Relaxed structures: F-43m BeS(100) on Fm-3m BaO(100)

10 cells of BeS(100) on 8 of BaO(100), with [02-1] along [001]; the film is strained by +1.4% and +1.4% in the plane and −1.1% along its normal. The learned potential PET-MAD placed the film on the substrate, for up to three pairs of terminations. DFT then relaxed up to 6 Å on each side of the interface, with the rest of the substrate held and the rest of the film rigid, and the same atoms of each slab alone.

The interface (56 Ba, 80 Be, 56 O and 80 S atoms), relaxed in r2SCAN+rVV10:
272
Lattice="7.8013 7.8013 0 -7.8013 7.8013 0 0 0 50.4" pbc="T T F"
Ba -0.001 3.9 6.967
Ba 3.9 3.899 6.967
Ba -3.901 7.8 6.967
Ba -0.001 7.8 6.967
Ba 3.9 7.8 6.967
Ba 7.801 7.8 6.967
Ba 0 11.701 6.967
Ba 3.9 11.701 6.967
O -1.955 5.843 7.105
O 1.946 5.843 7.105
O -5.856 9.743 7.105
O -1.955 9.743 7.105
O 1.945 9.743 7.105
O 5.846 9.743 7.105
O -1.955 13.644 7.105
O 1.946 13.644 7.105
O -0.007 3.905 9.639
O 3.893 3.905 9.639
O -3.908 7.806 9.639
O -0.007 7.806 9.639
O 3.893 7.806 9.639
O 7.794 7.806 9.639
O -0.007 11.706 9.639
O 3.893 11.706 9.639
Ba -1.947 1.954 9.697
Ba 1.953 1.954 9.697
Ba -5.848 5.855 9.697
Ba -1.947 5.855 9.697
Ba 1.953 5.855 9.697
Ba 5.854 5.855 9.697
Ba -1.947 9.755 9.697
Ba 1.953 9.755 9.697
Ba 0 0 12.477
O -1.95 1.95 12.477
O 1.95 1.95 12.477
Ba -3.901 3.901 12.477
Ba 0 3.901 12.477
Ba 3.901 3.901 12.477
O -5.851 5.851 12.477
O -1.95 5.851 12.477
O 1.95 5.851 12.477
O 5.851 5.851 12.477
Ba -3.901 7.801 12.477
Ba 0 7.801 12.477
Ba 3.901 7.801 12.477
O -1.95 9.752 12.477
O 1.95 9.752 12.477
Ba 0 11.702 12.477
O 0 0 15.235
Ba -1.95 1.95 15.235
Ba 1.95 1.95 15.235
O -3.901 3.901 15.235
O 0 3.901 15.235
O 3.901 3.901 15.235
Ba -5.851 5.851 15.235
Ba -1.95 5.851 15.235
Ba 1.95 5.851 15.235
Ba 5.851 5.851 15.235
O -3.901 7.801 15.235
O 0 7.801 15.235
O 3.901 7.801 15.235
Ba -1.95 9.752 15.235
Ba 1.95 9.752 15.235
O 0 11.702 15.235
Ba 0 0 17.993
O -1.95 1.95 17.993
O 1.95 1.95 17.993
Ba -3.901 3.901 17.993
Ba 0 3.901 17.993
Ba 3.901 3.901 17.993
O -5.851 5.851 17.993
O -1.95 5.851 17.993
O 1.95 5.851 17.993
O 5.851 5.851 17.993
Ba -3.901 7.801 17.993
Ba 0 7.801 17.993
Ba 3.901 7.801 17.993
O -1.95 9.752 17.993
O 1.95 9.752 17.993
Ba 0 11.702 17.993
O 0.076 3.997 20.626
Ba -1.865 2.017 20.719
Ba 1.916 1.996 20.747
Ba -1.912 5.781 20.723
O -3.906 7.838 20.731
Ba 1.955 9.756 20.727
Ba 1.895 13.585 20.69
Ba 1.944 5.849 20.812
O 3.925 7.714 20.773
Ba -1.989 9.735 20.792
O 3.897 11.69 20.768
O -0.007 15.579 20.843
O -0.01 7.823 20.88
O -0.106 11.635 20.871
Ba -1.91 13.648 20.885
O 3.939 3.956 20.955
O -1.902 2.1 23.238
O -1.881 5.921 23.246
O 1.973 9.708 23.239
O 1.911 13.439 23.211
O 1.762 2.19 23.252
Ba -4.01 7.429 23.338
Ba 4.063 8.033 23.44
Ba 0.18 0.196 23.617
Ba -0.065 7.825 23.584
Ba 3.9 11.641 23.601
Ba 3.673 3.776 23.706
Ba 0.279 11.638 23.733
O -2.419 9.468 23.939
O -1.745 13.808 23.888
Ba -0.214 3.895 23.977
O 2.167 6.129 24.023
Be -1.551 13.6 25.339
Be -2.468 9.154 25.392
Be 2.115 6.548 25.45
S -4.045 8.064 26.391
S 0.287 14.108 26.37
S -1.145 1.65 26.504
S 2.017 3.261 26.547
S -2.617 4.804 26.51
S 0.39 6.274 26.517
S 3.504 7.78 26.473
S -0.881 9.543 26.536
S 2.029 11.035 26.484
S -2.765 12.496 26.527
Be 0.495 2.33 27.355
Be 3.559 11.885 27.361
Be -3.291 6.51 27.574
Be 7.345 7.784 27.617
Be 2.683 9.344 27.598
Be -4.824 9.527 27.626
Be 1.074 12.578 27.581
Be -1.893 3.221 27.687
Be 1.28 4.84 27.723
Be 4.309 6.286 27.689
Be -0.272 7.906 27.68
Be -1.824 11.029 27.691
S -4.991 5.592 28.813
S -6.561 8.686 28.841
S -0.31 3.958 28.928
S -1.843 7.146 28.925
S 5.873 7.107 28.926
S 1.241 8.671 28.944
S -3.394 10.258 28.943
S 4.304 10.26 28.876
S -0.317 11.822 28.942
S 2.794 5.556 28.971
Be 3.592 3.999 30.115
Be -1.113 5.605 30.129
Be -5.776 7.12 30.134
Be 2.024 7.124 30.116
Be 5.146 8.645 30.125
Be -2.642 8.694 30.107
Be 0.459 10.244 30.102
Be 3.562 11.821 30.129
Be -1.116 13.364 30.108
Be 0.474 2.425 30.153
S -1.1 1.664 31.317
S 2.021 3.224 31.317
S -2.66 4.784 31.317
S 0.46 6.345 31.317
S -4.22 7.905 31.317
S 3.581 7.905 31.317
S -1.1 9.465 31.317
S 2.021 11.025 31.317
S -2.66 12.586 31.317
S 0.46 14.146 31.317
Be -1.88 3.224 32.52
Be 1.241 4.784 32.52
Be -3.44 6.345 32.52
Be 4.361 6.345 32.52
Be -0.32 7.905 32.52
Be 7.482 7.905 32.52
Be -5 9.465 32.52
Be 2.801 9.465 32.52
Be -1.88 11.025 32.52
Be 1.241 12.586 32.52
S -0.32 4.004 33.722
S -5 5.564 33.722
S 2.801 5.564 33.722
S -1.88 7.125 33.722
S 5.921 7.125 33.722
S -6.561 8.685 33.722
S 1.241 8.685 33.722
S -3.44 10.245 33.722
S 4.361 10.245 33.722
S -0.32 11.806 33.722
Be 0.46 2.444 34.924
Be 3.581 4.004 34.924
Be -1.1 5.564 34.924
Be -5.781 7.125 34.924
Be 2.021 7.125 34.924
Be -2.66 8.685 34.924
Be 5.141 8.685 34.924
Be 0.46 10.245 34.924
Be 3.581 11.806 34.924
Be -1.1 13.366 34.924
S -1.1 1.664 36.126
S 2.021 3.224 36.126
S -2.66 4.784 36.126
S 0.46 6.345 36.126
S -4.22 7.905 36.126
S 3.581 7.905 36.126
S -1.1 9.465 36.126
S 2.021 11.025 36.126
S -2.66 12.586 36.126
S 0.46 14.146 36.126
Be -1.88 3.224 37.328
Be 1.241 4.784 37.328
Be -3.44 6.345 37.328
Be 4.361 6.345 37.328
Be -0.32 7.905 37.328
Be 7.482 7.905 37.328
Be -5 9.465 37.328
Be 2.801 9.465 37.328
Be -1.88 11.025 37.328
Be 1.241 12.586 37.328
S -0.32 4.004 38.531
S -5 5.564 38.531
S 2.801 5.564 38.531
S -1.88 7.125 38.531
S 5.921 7.125 38.531
S -6.561 8.685 38.531
S 1.241 8.685 38.531
S -3.44 10.245 38.531
S 4.361 10.245 38.531
S -0.32 11.806 38.531
Be 0.461 2.443 39.72
Be 3.581 4.004 39.712
Be -1.1 5.564 39.712
Be -5.78 7.125 39.712
Be 2.021 7.124 39.72
Be -2.66 8.684 39.72
Be 5.141 8.685 39.712
Be 0.461 10.245 39.712
Be 3.581 11.805 39.72
Be -1.099 13.365 39.72
S -1.105 1.66 40.916
S 2.025 3.225 40.915
S -2.656 4.785 40.915
S 0.456 6.34 40.916
S -4.225 7.901 40.916
S 3.585 7.906 40.915
S -1.096 9.466 40.915
S 2.016 11.021 40.916
S -2.665 12.582 40.916
S 0.465 14.147 40.915
Be -1.882 3.222 42.126
Be 1.24 4.781 42.127
Be -3.441 6.341 42.127
Be 4.359 6.343 42.126
Be -0.322 7.903 42.126
Be 7.481 7.902 42.127
Be -5.003 9.463 42.126
Be 2.8 9.462 42.127
Be -1.88 11.022 42.127
Be 1.238 12.584 42.126
S -0.27 3.895 43.362
S -4.951 5.455 43.362
S 2.741 5.676 43.362
S 5.971 7.015 43.362
S -1.94 7.237 43.362
S 1.29 8.575 43.362
S -6.621 8.797 43.362
S -3.391 10.136 43.362
S 4.301 10.357 43.362
S -0.38 11.917 43.362
Be 3.582 4.009 43.495
Be -1.099 5.57 43.495
Be -5.78 7.13 43.495
Be 5.142 8.69 43.495
Be 0.461 10.25 43.495

The strained slab of F-43m BeS(100) alone (80 Be and 80 S atoms), relaxed in r2SCAN+rVV10:
160
Lattice="7.8013 7.8013 0 -7.8013 7.8013 0 0 0 30.24" pbc="T T F"
Be 0.467 2.433 6.549
Be 2.031 7.112 6.548
Be -2.651 8.674 6.547
Be 3.588 11.794 6.548
Be -1.091 13.353 6.549
S -1.204 1.6 6.686
S 2.137 3.27 6.682
S -2.543 4.831 6.681
S 0.357 6.281 6.685
S -4.322 7.839 6.684
S 3.7 7.95 6.681
S -0.981 9.509 6.681
S 1.917 10.96 6.686
S -2.763 12.521 6.686
S 0.578 14.191 6.683
Be -1.877 3.216 7.919
Be 1.243 4.774 7.918
Be -3.436 6.333 7.919
Be 4.365 6.336 7.918
Be -0.314 7.897 7.919
Be 7.485 7.894 7.918
Be -4.995 9.457 7.916
Be 2.806 9.453 7.918
Be -1.875 11.013 7.917
Be 1.245 12.577 7.918
S -0.313 3.989 9.13
S -4.993 5.551 9.131
S 2.801 5.559 9.128
S -1.878 7.122 9.13
S 5.929 7.111 9.13
S -6.559 8.682 9.128
S 1.249 8.671 9.131
S -3.432 10.232 9.13
S 4.362 10.242 9.132
S -0.318 11.803 9.129
Be 0.465 2.434 10.332
Be 3.585 3.996 10.322
Be -1.095 5.555 10.322
Be -5.777 7.117 10.322
Be 2.024 7.114 10.33
Be -2.656 8.677 10.332
Be 5.146 8.677 10.322
Be 0.464 10.237 10.322
Be 3.584 11.797 10.332
Be -1.096 13.357 10.332
S -1.095 1.655 11.515
S 2.025 3.215 11.515
S -2.655 4.775 11.515
S 0.465 6.335 11.515
S -4.216 7.896 11.515
S 3.586 7.896 11.515
S -1.095 9.456 11.515
S 2.025 11.016 11.515
S -2.655 12.576 11.515
S 0.465 14.137 11.515
Be -1.875 3.215 12.717
Be 1.245 4.775 12.717
Be -3.435 6.335 12.717
Be 4.366 6.335 12.717
Be -0.315 7.896 12.717
Be 7.486 7.896 12.717
Be -4.996 9.456 12.717
Be 2.806 9.456 12.717
Be -1.875 11.016 12.717
Be 1.245 12.576 12.717
S -0.315 3.995 13.919
S -4.996 5.555 13.919
S 2.805 5.555 13.919
S -1.875 7.116 13.919
S 5.926 7.116 13.919
S -6.556 8.676 13.919
S 1.245 8.676 13.919
S -3.436 10.236 13.919
S 4.366 10.236 13.919
S -0.315 11.796 13.919
Be 0.465 2.435 15.121
Be 3.586 3.995 15.121
Be -1.095 5.555 15.121
Be -5.776 7.116 15.121
Be 2.025 7.116 15.121
Be -2.655 8.676 15.121
Be 5.146 8.676 15.121
Be 0.465 10.236 15.121
Be 3.586 11.796 15.121
Be -1.095 13.357 15.121
S -1.095 1.655 16.324
S 2.025 3.215 16.324
S -2.655 4.775 16.324
S 0.465 6.335 16.324
S -4.216 7.896 16.324
S 3.586 7.896 16.324
S -1.095 9.456 16.324
S 2.025 11.016 16.324
S -2.655 12.576 16.324
S 0.465 14.137 16.324
Be -1.875 3.215 17.526
Be 1.245 4.775 17.526
Be -3.435 6.335 17.526
Be 4.366 6.335 17.526
Be -0.315 7.896 17.526
Be 7.486 7.896 17.526
Be -4.996 9.456 17.526
Be 2.806 9.456 17.526
Be -1.875 11.016 17.526
Be 1.245 12.576 17.526
S -0.315 3.995 18.728
S -4.996 5.555 18.728
S 2.805 5.555 18.728
S -1.875 7.116 18.728
S 5.926 7.116 18.728
S -6.556 8.676 18.728
S 1.245 8.676 18.728
S -3.436 10.236 18.728
S 4.366 10.236 18.728
S -0.315 11.796 18.728
Be 0.466 2.434 19.917
Be 3.586 3.995 19.909
Be -1.095 5.555 19.909
Be -5.776 7.116 19.909
Be 2.026 7.115 19.917
Be -2.655 8.675 19.917
Be 5.146 8.676 19.909
Be 0.465 10.236 19.909
Be 3.586 11.796 19.917
Be -1.095 13.356 19.917
S -1.1 1.651 21.113
S 2.03 3.216 21.112
S -2.651 4.776 21.112
S 0.46 6.331 21.113
S -4.22 7.892 21.113
S 3.59 7.897 21.112
S -1.091 9.457 21.112
S 2.021 11.012 21.113
S -2.66 12.572 21.113
S 0.469 14.138 21.112
Be -1.877 3.213 22.324
Be 1.245 4.772 22.325
Be -3.436 6.332 22.325
Be 4.364 6.333 22.324
Be -0.317 7.894 22.324
Be 7.486 7.892 22.325
Be -4.998 9.454 22.324
Be 2.805 9.453 22.325
Be -1.876 11.013 22.325
Be 1.243 12.575 22.324
S -0.265 3.885 23.559
S -4.946 5.446 23.559
S 2.745 5.667 23.56
S 5.976 7.006 23.559
S -1.935 7.227 23.56
S 1.295 8.566 23.559
S -6.616 8.788 23.56
S -3.386 10.127 23.559
S 4.306 10.348 23.56
S -0.375 11.908 23.56
Be 3.587 4 23.693
Be -1.094 5.56 23.693
Be -5.775 7.121 23.693
Be 5.147 8.681 23.693
Be 0.466 10.241 23.693

The interface (56 Ba, 80 Be, 56 O and 80 S atoms), relaxed in r2SCAN+rVV10:
272
Lattice="7.8013 7.8013 0 -7.8013 7.8013 0 0 0 53.76" pbc="T T F"
Ba -0.001 3.9 7.335
Ba 3.9 3.899 7.335
Ba -3.901 7.8 7.335
Ba -0.001 7.8 7.335
Ba 3.9 7.8 7.335
Ba 7.801 7.8 7.335
Ba 0 11.701 7.335
Ba 3.9 11.701 7.335
O -1.955 5.843 7.473
O 1.946 5.843 7.473
O -5.856 9.743 7.473
O -1.955 9.743 7.473
O 1.945 9.743 7.473
O 5.846 9.743 7.473
O -1.955 13.644 7.473
O 1.946 13.644 7.473
O -0.007 3.905 10.007
O 3.893 3.905 10.007
O -3.908 7.806 10.007
O -0.007 7.806 10.007
O 3.893 7.806 10.007
O 7.794 7.806 10.007
O -0.007 11.706 10.007
O 3.893 11.706 10.007
Ba -1.947 1.954 10.065
Ba 1.953 1.954 10.065
Ba -5.848 5.855 10.065
Ba -1.947 5.855 10.065
Ba 1.953 5.855 10.065
Ba 5.854 5.855 10.065
Ba -1.947 9.755 10.065
Ba 1.953 9.755 10.065
Ba 0 0 12.845
O -1.95 1.95 12.845
O 1.95 1.95 12.845
Ba -3.901 3.901 12.845
Ba 0 3.901 12.845
Ba 3.901 3.901 12.845
O -5.851 5.851 12.845
O -1.95 5.851 12.845
O 1.95 5.851 12.845
O 5.851 5.851 12.845
Ba -3.901 7.801 12.845
Ba 0 7.801 12.845
Ba 3.901 7.801 12.845
O -1.95 9.752 12.845
O 1.95 9.752 12.845
Ba 0 11.702 12.845
O 0 0 15.603
Ba -1.95 1.95 15.603
Ba 1.95 1.95 15.603
O -3.901 3.901 15.603
O 0 3.901 15.603
O 3.901 3.901 15.603
Ba -5.851 5.851 15.603
Ba -1.95 5.851 15.603
Ba 1.95 5.851 15.603
Ba 5.851 5.851 15.603
O -3.901 7.801 15.603
O 0 7.801 15.603
O 3.901 7.801 15.603
Ba -1.95 9.752 15.603
Ba 1.95 9.752 15.603
O 0 11.702 15.603
Ba 0 0 18.361
O -1.95 1.95 18.361
O 1.95 1.95 18.361
Ba -3.901 3.901 18.361
Ba 0 3.901 18.361
Ba 3.901 3.901 18.361
O -5.851 5.851 18.361
O -1.95 5.851 18.361
O 1.95 5.851 18.361
O 5.851 5.851 18.361
Ba -3.901 7.801 18.361
Ba 0 7.801 18.361
Ba 3.901 7.801 18.361
O -1.95 9.752 18.361
O 1.95 9.752 18.361
Ba 0 11.702 18.361
Ba -1.956 5.87 21.143
Ba 1.966 5.87 21.141
Ba 5.852 5.858 21.148
Ba -5.84 9.744 21.141
Ba 5.841 9.749 21.142
Ba -1.944 9.751 21.149
O -0.007 0.009 21.189
O -3.893 3.92 21.201
O 0.005 3.908 21.156
Ba -5.849 5.862 21.151
O -3.898 7.809 21.197
O 0.016 7.804 21.188
O 3.907 7.808 21.194
Ba 1.96 9.759 21.151
O -3.901 11.698 21.192
O 0.004 11.706 21.215
O -5.861 5.864 23.69
O -1.942 5.884 23.709
O 1.99 5.863 23.71
O -5.867 9.73 23.712
O -1.929 9.731 23.694
O 1.967 9.775 23.689
O 5.831 9.761 23.707
O -1.952 13.629 23.693
Ba 0.005 3.9 23.84
Ba -0.004 0.013 23.925
Ba -3.885 3.927 23.925
Ba 3.897 3.913 23.91
Ba 0.013 7.792 23.926
Ba 0.001 11.702 23.91
Ba -3.892 7.821 23.956
Ba 3.91 7.816 23.958
S -4.81 5.632 26.971
S 6.123 7.18 26.979
S 1.55 8.806 26.972
S -3.126 10.334 26.987
S -0.082 4.092 27.054
Be -4.183 4.505 28.429
Be -5.337 6.795 28.43
Be 2.074 7.617 28.421
Be 5.59 8.371 28.422
Be -2.595 9.171 28.441
Be 0.93 9.925 28.431
Be -3.759 11.476 28.43
Be -1.065 13.846 28.428
Be 0.52 2.91 28.457
Be -0.664 5.273 28.464
S -0.853 1.739 29.506
S 2.281 3.303 29.503
S -2.423 4.875 29.508
S 0.716 6.44 29.505
S -3.97 7.986 29.492
S 3.833 7.99 29.501
S -0.836 9.547 29.503
S 2.274 11.113 29.507
S -2.412 12.666 29.506
S 0.7 14.229 29.498
Be -0.053 0.192 30.723
Be -1.651 3.299 30.718
Be 1.513 4.879 30.716
Be -3.177 6.442 30.723
Be 4.592 6.42 30.719
Be -0.082 7.984 30.727
Be -4.764 9.535 30.718
Be 3.072 9.559 30.718
Be -1.608 11.116 30.719
Be 1.47 12.662 30.718
S -0.068 4.089 31.905
S 3.051 5.649 31.926
S -4.753 5.651 31.91
S -1.629 7.21 31.927
S 6.17 7.207 31.911
S -6.309 8.768 31.925
S 1.495 8.772 31.912
S -3.188 10.327 31.909
S 4.613 10.33 31.927
S -0.069 11.89 31.927
Be 0.711 2.528 33.118
Be -3.97 4.088 33.118
Be 3.832 4.088 33.118
Be -0.849 5.649 33.118
Be -5.53 7.209 33.118
Be 2.272 7.209 33.118
Be -2.409 8.769 33.118
Be 5.392 8.769 33.118
Be 0.711 10.329 33.118
Be -0.849 13.45 33.118
S -0.849 1.748 34.321
S 2.272 3.308 34.321
S -2.409 4.869 34.321
S 0.711 6.429 34.321
S -3.97 7.989 34.321
S 3.832 7.989 34.321
S -0.849 9.549 34.321
S 2.272 11.11 34.321
S -2.409 12.67 34.321
S 0.711 14.23 34.321
Be -0.069 0.188 35.523
Be -1.629 3.308 35.523
Be 1.492 4.869 35.523
Be -3.189 6.429 35.523
Be 4.612 6.429 35.523
Be -0.069 7.989 35.523
Be -4.75 9.549 35.523
Be 3.052 9.549 35.523
Be -1.629 11.11 35.523
Be 1.492 12.67 35.523
S -0.069 4.088 36.725
S -4.75 5.649 36.725
S 3.052 5.649 36.725
S -1.629 7.209 36.725
S 6.172 7.209 36.725
S -6.31 8.769 36.725
S 1.492 8.769 36.725
S -3.189 10.329 36.725
S 4.612 10.329 36.725
S -0.069 11.89 36.725
Be 0.711 2.528 37.927
Be -3.97 4.088 37.927
Be 3.832 4.088 37.927
Be -0.849 5.649 37.927
Be -5.53 7.209 37.927
Be 2.272 7.209 37.927
Be -2.409 8.769 37.927
Be 5.392 8.769 37.927
Be 0.711 10.329 37.927
Be -0.849 13.45 37.927
S -0.849 1.748 39.129
S 2.272 3.308 39.129
S -2.409 4.869 39.129
S 0.711 6.429 39.129
S -3.97 7.989 39.129
S 3.832 7.989 39.129
S -0.849 9.549 39.129
S 2.272 11.11 39.129
S -2.409 12.67 39.129
S 0.711 14.23 39.129
Be -0.069 0.188 40.332
Be -1.629 3.308 40.332
Be 1.492 4.869 40.332
Be -3.189 6.429 40.332
Be 4.612 6.429 40.332
Be -0.069 7.989 40.332
Be -4.75 9.549 40.332
Be 3.052 9.549 40.332
Be -1.629 11.11 40.332
Be 1.492 12.67 40.332
S -0.069 4.087 41.514
S -4.75 5.648 41.514
S 3.052 5.648 41.535
S -1.629 7.208 41.535
S 6.172 7.208 41.514
S -6.31 8.769 41.535
S 1.491 8.768 41.514
S -3.19 10.329 41.514
S 4.612 10.329 41.535
S -0.069 11.889 41.535
Be 0.7 2.548 42.717
Be -3.98 4.109 42.717
Be 3.841 4.066 42.718
Be -0.839 5.626 42.718
Be -5.52 7.186 42.718
Be 2.261 7.229 42.717
Be 5.402 8.746 42.718
Be -2.42 8.789 42.717
Be 0.721 10.307 42.718
Be -0.86 13.47 42.717
S -0.85 1.746 43.927
S 2.271 3.307 43.928
S -2.41 4.867 43.928
S 0.71 6.427 43.927
S -3.97 7.987 43.927
S 3.831 7.988 43.928
S -0.85 9.548 43.928
S 2.271 11.108 43.927
S -2.41 12.668 43.927
S 0.71 14.229 43.928
Be 0.323 0.382 44.998
Be -2.025 3.109 44.996
Be 1.883 5.063 44.998
Be 4.216 6.229 44.996
Be -2.798 6.623 44.998
Be -0.465 7.789 44.996
Be -5.146 9.35 44.996
Be 3.443 9.744 44.998
Be -1.238 11.304 44.998
Be 1.095 12.47 44.996
S 3.047 5.654 46.411
S -1.633 7.214 46.411
S -6.314 8.774 46.411
S 4.608 10.335 46.411
S -0.073 11.895 46.411

The strained slab of F-43m BeS(100) alone (80 Be and 80 S atoms), relaxed in r2SCAN+rVV10:
160
Lattice="7.8013 7.8013 0 -7.8013 7.8013 0 0 0 33.6" pbc="T T F"
S -0.07 4.09 7.096
S -4.75 5.651 7.095
S 6.172 7.21 7.096
S 1.491 8.77 7.097
S -3.19 10.331 7.097
Be 0.518 2.916 8.492
Be -4.163 4.476 8.492
Be -0.657 5.264 8.493
Be -5.338 6.824 8.493
Be 2.078 7.596 8.494
Be 5.585 8.384 8.493
Be -2.602 9.156 8.493
Be 0.904 9.945 8.495
Be -3.778 11.505 8.494
Be -1.043 13.837 8.493
S -0.849 1.75 9.588
S 2.271 3.309 9.589
S -2.41 4.87 9.588
S 0.71 6.43 9.588
S -3.97 7.99 9.588
S 3.832 7.991 9.588
S -0.85 9.55 9.589
S 2.272 11.111 9.588
S -2.409 12.671 9.589
S 0.711 14.232 9.588
Be -0.049 0.199 10.801
Be -1.651 3.3 10.801
Be 1.511 4.881 10.802
Be -3.17 6.441 10.802
Be 4.59 6.419 10.802
Be -0.091 7.979 10.803
Be -4.773 9.539 10.802
Be 3.073 9.561 10.802
Be -1.609 11.121 10.803
Be 1.469 12.661 10.801
S -0.07 4.089 11.99
S -4.751 5.649 11.99
S 3.051 5.649 12.006
S -1.631 7.21 12.006
S 6.171 7.21 11.99
S -6.312 8.77 12.006
S 1.491 8.77 11.99
S -3.191 10.33 11.99
S 4.612 10.331 12.006
S -0.069 11.891 12.006
Be 0.71 2.529 13.194
Be -3.971 4.089 13.194
Be 3.83 4.089 13.194
Be -0.85 5.649 13.194
Be -5.531 7.21 13.194
Be 2.27 7.21 13.194
Be -2.411 8.77 13.194
Be 5.391 8.77 13.194
Be 0.71 10.33 13.194
Be -0.85 13.451 13.194
S -0.85 1.749 14.396
S 2.27 3.309 14.396
S -2.411 4.869 14.396
S 0.71 6.43 14.396
S -3.971 7.99 14.396
S 3.83 7.99 14.396
S -0.85 9.55 14.396
S 2.27 11.11 14.396
S -2.411 12.671 14.396
S 0.71 14.231 14.396
Be -0.07 0.189 15.599
Be -1.63 3.309 15.599
Be 1.49 4.869 15.599
Be -3.191 6.43 15.599
Be 4.611 6.43 15.599
Be -0.07 7.99 15.599
Be -4.751 9.55 15.599
Be 3.05 9.55 15.599
Be -1.63 11.11 15.599
Be 1.49 12.671 15.599
S -0.07 4.089 16.801
S -4.751 5.649 16.801
S 3.05 5.649 16.801
S -1.63 7.21 16.801
S 6.171 7.21 16.801
S -6.311 8.77 16.801
S 1.49 8.77 16.801
S -3.191 10.33 16.801
S 4.611 10.33 16.801
S -0.07 11.89 16.801
Be 0.71 2.529 18.003
Be -3.971 4.089 18.003
Be 3.83 4.089 18.003
Be -0.85 5.649 18.003
Be -5.531 7.21 18.003
Be 2.27 7.21 18.003
Be -2.411 8.77 18.003
Be 5.391 8.77 18.003
Be 0.71 10.33 18.003
Be -0.85 13.451 18.003
S -0.85 1.749 19.205
S 2.27 3.309 19.205
S -2.411 4.869 19.205
S 0.71 6.43 19.205
S -3.971 7.99 19.205
S 3.83 7.99 19.205
S -0.85 9.55 19.205
S 2.27 11.11 19.205
S -2.411 12.671 19.205
S 0.71 14.231 19.205
Be -0.07 0.189 20.407
Be -1.63 3.309 20.407
Be 1.49 4.869 20.407
Be -3.191 6.43 20.407
Be 4.611 6.43 20.407
Be -0.07 7.99 20.407
Be -4.751 9.55 20.407
Be 3.05 9.55 20.407
Be -1.63 11.11 20.407
Be 1.49 12.671 20.407
S -0.071 4.088 21.59
S -4.751 5.648 21.59
S 3.05 5.649 21.611
S -1.63 7.209 21.611
S 6.171 7.209 21.59
S -6.311 8.769 21.611
S 1.49 8.769 21.59
S -3.191 10.329 21.59
S 4.611 10.33 21.611
S -0.07 11.89 21.611
Be 0.699 2.549 22.793
Be -3.982 4.109 22.793
Be 3.84 4.066 22.794
Be -0.841 5.627 22.794
Be -5.522 7.187 22.794
Be 2.259 7.23 22.793
Be 5.4 8.747 22.794
Be -2.422 8.79 22.793
Be 0.719 10.307 22.794
Be -0.861 13.471 22.793
S -0.851 1.747 24.003
S 2.269 3.307 24.003
S -2.412 4.868 24.003
S 0.709 6.428 24.003
S -3.972 7.988 24.003
S 3.83 7.988 24.003
S -0.851 9.549 24.003
S 2.269 11.109 24.003
S -2.411 12.669 24.003
S 0.709 14.229 24.003
Be 0.321 0.383 25.074
Be -2.027 3.109 25.072
Be 1.882 5.064 25.074
Be 4.215 6.23 25.072
Be -2.799 6.624 25.074
Be -0.466 7.79 25.072
Be -5.147 9.35 25.072
Be 3.442 9.745 25.074
Be -1.239 11.305 25.074
Be 1.094 12.471 25.072
S 3.046 5.654 26.487
S -1.635 7.215 26.487
S -6.316 8.775 26.487
S 4.606 10.335 26.487
S -0.075 11.896 26.487
